Relaxed structures: ZnTe/GaSb on ZnTe(110)

Each layer is strained to the substrate's lattice, and an alloy is one quasirandom cell.

A superlattice of the two layers (Ga8Sb8Te8Zn8), relaxed in r2SCAN:
32
Lattice="4.3042 0 0 0 6.087 0 0 0 34.5368" pbc="T T T"
Zn 0 6.084 1.04
Te 2.152 4.526 1.09
Te 0 1.457 3.242
Zn 2.152 2.973 3.234
Te 2.152 4.512 5.374
Zn 0 6.032 5.39
Te 0 1.469 7.539
Zn 2.152 2.991 7.523
Te 2.152 4.513 9.676
Zn 0 6.035 9.692
Te 0 1.467 11.844
Zn 2.152 2.989 11.824
Te 2.152 4.499 13.975
Zn 0 6.017 13.986
Te 0 1.483 16.129
Zn 2.152 3.041 16.178
Sb 2.152 4.576 18.271
Ga 0 6.08 18.369
Sb 0 1.594 20.465
Ga 2.152 3.123 20.469
Ga 0 0.062 22.624
Sb 2.152 4.623 22.638
Sb 0 1.578 24.789
Ga 2.152 3.104 24.801
Ga 0 0.061 26.952
Sb 2.152 4.622 26.963
Sb 0 1.579 29.115
Ga 2.152 3.105 29.128
Ga 0 0.079 31.285
Sb 2.152 4.637 31.288
Ga 2.152 3.036 33.386
Sb 0 1.532 33.484
